Relaxed surfaces of CaSc2O4 (Pnma)

Miller indices refer to the conventional cell with roughly a = 9.5 Å, b = 3.1 Å, c = 11.1 Å. A slab's termination, or an adsorbate's site, needn't be the most stable one. Unless it was free, the lattice is the bulk crystal's, which may come from another functional.

A (001) slab with Cl added as an adsorbate (Ca8ClO32Sc16, net moment 1 μB), relaxed in r2SCAN with the first 38 atoms held:
57
Lattice="6.2752 0 0 0 9.4398 0 0 0 25.3603" pbc="T T F"
O 0.784 4.817 6.466
O 3.922 4.817 6.466
O 2.353 1.958 7.026
O 5.491 1.958 7.026
Ca 0.784 6.897 7.185
Ca 3.922 6.897 7.185
Sc 0.784 0.777 7.424
Sc 3.922 0.777 7.424
Sc 2.353 4.004 7.397
Sc 5.491 4.004 7.397
O 2.353 8.654 7.469
O 5.491 8.654 7.469
O 2.353 5.967 8.587
O 5.491 5.967 8.587
O 0.784 3.565 9.014
O 3.922 3.565 9.014
O 0.784 0.633 9.406
O 3.922 0.633 9.406
Sc 2.353 8.663 9.871
Sc 5.491 8.663 9.871
Sc 0.784 5.399 9.953
Sc 3.922 5.399 9.953
Ca 2.353 2.364 10.266
Ca 5.491 2.364 10.266
O 0.784 7.461 10.598
O 3.922 7.461 10.598
O 2.353 4.918 11.2
O 5.491 4.918 11.2
O 2.353 0.198 11.66
O 5.491 0.198 11.66
O 0.784 2.741 12.262
O 3.922 2.741 12.262
Ca 2.353 7.084 12.594
Ca 5.491 7.084 12.594
Sc 0.784 0.679 12.908
Sc 3.922 0.679 12.908
Sc 2.353 3.943 12.989
Sc 5.491 3.943 12.989
O 3.922 5.428 13.385
O 0.784 5.36 13.475
O 0.784 8.301 13.879
O 3.922 8.282 13.859
O 2.342 1.164 14.328
O 5.502 1.164 14.328
O 2.431 3.882 15.155
O 5.413 3.882 15.154
Sc 3.922 5.43 15.355
Sc 2.42 8.635 15.39
Sc 5.424 8.635 15.39
Sc 0.784 5.418 15.537
Ca 3.922 2.147 15.73
Ca 0.784 2.324 15.716
O 2.356 6.649 15.763
O 5.487 6.649 15.764
O 0.785 0.119 16.376
O 3.922 9.433 16.396
Cl 0.785 4.032 17.79

A (001) slab with Cl added as an adsorbate (Ca8ClO32Sc16, net moment 1 μB), relaxed in r2SCAN with the first 38 atoms held:
57
Lattice="6.2752 0 0 0 9.4398 0 0 0 25.3603" pbc="T T F"
O 0.784 4.817 6.466
O 3.922 4.817 6.466
O 2.353 1.958 7.026
O 5.491 1.958 7.026
Ca 0.784 6.897 7.185
Ca 3.922 6.897 7.185
Sc 0.784 0.777 7.424
Sc 3.922 0.777 7.424
Sc 2.353 4.004 7.397
Sc 5.491 4.004 7.397
O 2.353 8.654 7.469
O 5.491 8.654 7.469
O 2.353 5.967 8.587
O 5.491 5.967 8.587
O 0.784 3.565 9.014
O 3.922 3.565 9.014
O 0.784 0.633 9.406
O 3.922 0.633 9.406
Sc 2.353 8.663 9.871
Sc 5.491 8.663 9.871
Sc 0.784 5.399 9.953
Sc 3.922 5.399 9.953
Ca 2.353 2.364 10.266
Ca 5.491 2.364 10.266
O 0.784 7.461 10.598
O 3.922 7.461 10.598
O 2.353 4.918 11.2
O 5.491 4.918 11.2
O 2.353 0.198 11.66
O 5.491 0.198 11.66
O 0.784 2.741 12.262
O 3.922 2.741 12.262
Ca 2.353 7.084 12.594
Ca 5.491 7.084 12.594
Sc 0.784 0.679 12.908
Sc 3.922 0.679 12.908
Sc 2.353 3.943 12.989
Sc 5.491 3.943 12.989
O 0.759 5.395 13.422
O 3.949 5.4 13.413
O 0.789 8.274 13.843
O 3.92 8.283 13.869
O 2.359 1.162 14.33
O 5.475 1.167 14.332
O 2.357 3.941 15.096
O 5.495 3.906 15.307
Sc 0.792 5.411 15.406
Sc 3.922 5.466 15.392
Sc 2.288 8.639 15.39
Sc 5.568 8.632 15.378
Ca 3.877 2.288 15.762
O 2.348 6.642 15.778
O 5.503 6.642 15.767
Ca 0.82 2.13 15.857
O 3.939 0.079 16.361
O 0.782 9.382 16.392
Cl 2.416 2.867 17.946
